Relaxed surfaces of Cr2Se2BrI (Pm)

Miller indices refer to the conventional cell with roughly a = 6.4 Å, b = 3.7 Å, c = 6.2 Å, beta = 90.0°. A slab's termination, or an adsorbate's site, needn't be the most stable one. Unless it was free, the lattice is the bulk crystal's, which may come from another functional.

A (001) slab (2 Br, 4 Cr, 2 I and 4 Se atoms, net moment 12 μB), relaxed in r2SCAN+rVV10 with the first 6 atoms held:
12
Lattice="3.6879 0 0 0 6.3606 0 0 0 23.6883" pbc="T T F"
Cr 1.844 3.096 8.91
Cr 0 6.321 8.926
Se 0 4.176 10.197
Se 1.844 0.997 10.251
I 1.844 5.184 13.437
Br 0 1.992 13.658
I 1.844 5.249 7.107
Br 0 2.053 7.356
Cr 1.844 3.033 15.228
Cr 0 6.257 15.237
Se 0 4.118 16.512
Se 1.844 0.928 16.558

A (010) slab (8 Br, 16 Cr, 8 I and 16 Se atoms, net moment 48 μB), relaxed in r2SCAN+rVV10:
48
Lattice="6.2973 0 0 0.1276 12.7206 0 0 0 29.0314" pbc="T T F"
Br 0.759 2.107 6.752
Se 5.141 10.571 7.259
Cr 6.187 12.653 7.492
I 1.557 5.29 8.599
I 1.913 11.574 8.81
Cr 0.085 3.059 9.056
Se 4.98 7.529 9.105
Se 4.881 1.087 9.25
Cr 6.173 9.54 9.159
Cr 0.106 6.4 10.718
Br 1.678 8.488 10.731
Br 1.699 2.072 10.779
Se 5.156 4.246 10.848
Cr 0.083 0.008 10.91
Se 5.141 10.673 11.028
I 1.973 5.307 12.546
Cr 0.201 3.173 12.664
Se 5.191 7.435 12.679
Cr 0.245 9.517 12.71
I 2.048 11.654 12.667
Se 5.142 1.087 12.759
Br 1.763 2.113 14.518
Se 5.23 4.27 14.476
Cr 0.248 6.386 14.461
Br 1.826 8.473 14.513
Cr 0.184 0.025 14.571
Se 5.294 10.63 14.555
Cr 0.181 3.157 16.321
Se 5.206 7.448 16.272
Se 5.128 1.075 16.353
I 1.984 5.293 16.364
Cr 0.265 9.534 16.368
I 2.036 11.668 16.485
Se 5.077 4.313 18.004
Cr 0.147 6.369 18.122
Se 5.22 10.607 18.184
Cr 0.042 0.039 18.313
Br 1.614 2.128 18.301
Br 1.763 8.432 18.253
Se 4.944 7.448 19.782
Se 4.916 1.168 19.927
Cr 6.109 3.179 19.873
Cr 0.149 9.419 19.975
I 1.849 5.214 20.221
I 1.62 11.651 20.432
Cr 6.123 6.293 21.54
Se 5.077 4.21 21.772
Br 0.823 8.467 22.279

A (102) slab (4 Br, 8 Cr, 4 I and 8 Se atoms, net moment 24 μB), relaxed in r2SCAN+rVV10 with the first 9 atoms held:
24
Lattice="3.6879 0 0 0 14.1379 0 0 0 25.9936" pbc="T T F"
Cr 0 11.213 11.094
Br 0 6.696 11.593
Se 1.844 12.731 11.819
Cr 1.844 8.318 12.516
I 1.844 3.761 12.806
Se 0 9.858 13.188
Cr 0 5.518 13.927
Br 0 1.001 14.426
Se 1.844 7.036 14.652
I 1.844 1.272 7.2
Cr 0 2.877 8.595
Br 0 12.462 8.752
Se 1.844 4.33 9.123
Cr 1.844 14.061 9.718
I 1.844 9.463 9.938
Se 0 1.381 10.52
Cr 1.844 2.662 15.35
I 1.844 12.145 15.714
Se 0 4.196 16.027
Cr 0 14.034 16.755
Se 1.844 1.392 17.481
Br 0 9.455 18.024
Cr 1.844 11.201 18.224
Se 0 12.74 18.872

A (101) slab (4 Br, 8 Cr, 4 I and 8 Se atoms, net moment 24 μB), relaxed in r2SCAN+rVV10 with the first 12 atoms held:
24
Lattice="3.6879 0 0 0 8.9056 0 0 0 30.6918" pbc="T T F"
I 1.844 6.811 11.637
Cr 0 8.833 12.141
Se 1.844 1.598 12.345
Br 0 4.71 14.051
Cr 1.844 6.541 14.41
Se 0 8.215 14.557
I 1.844 2.313 16.135
Cr 0 4.335 16.639
Se 1.844 6.005 16.843
Br 0 0.212 18.548
Cr 1.844 2.044 18.908
Se 0 3.717 19.054
I 1.844 2.636 7.107
Cr 0 4.593 7.93
Se 1.844 6.137 7.981
Br 0 0.349 9.529
Cr 1.844 2.161 9.93
Se 0 3.803 10.229
I 1.844 6.699 20.742
Cr 0 8.813 21.13
Se 1.844 1.565 21.331
Cr 1.844 6.632 23.441
Se 0 8.303 23.552
Br 0 4.913 23.814
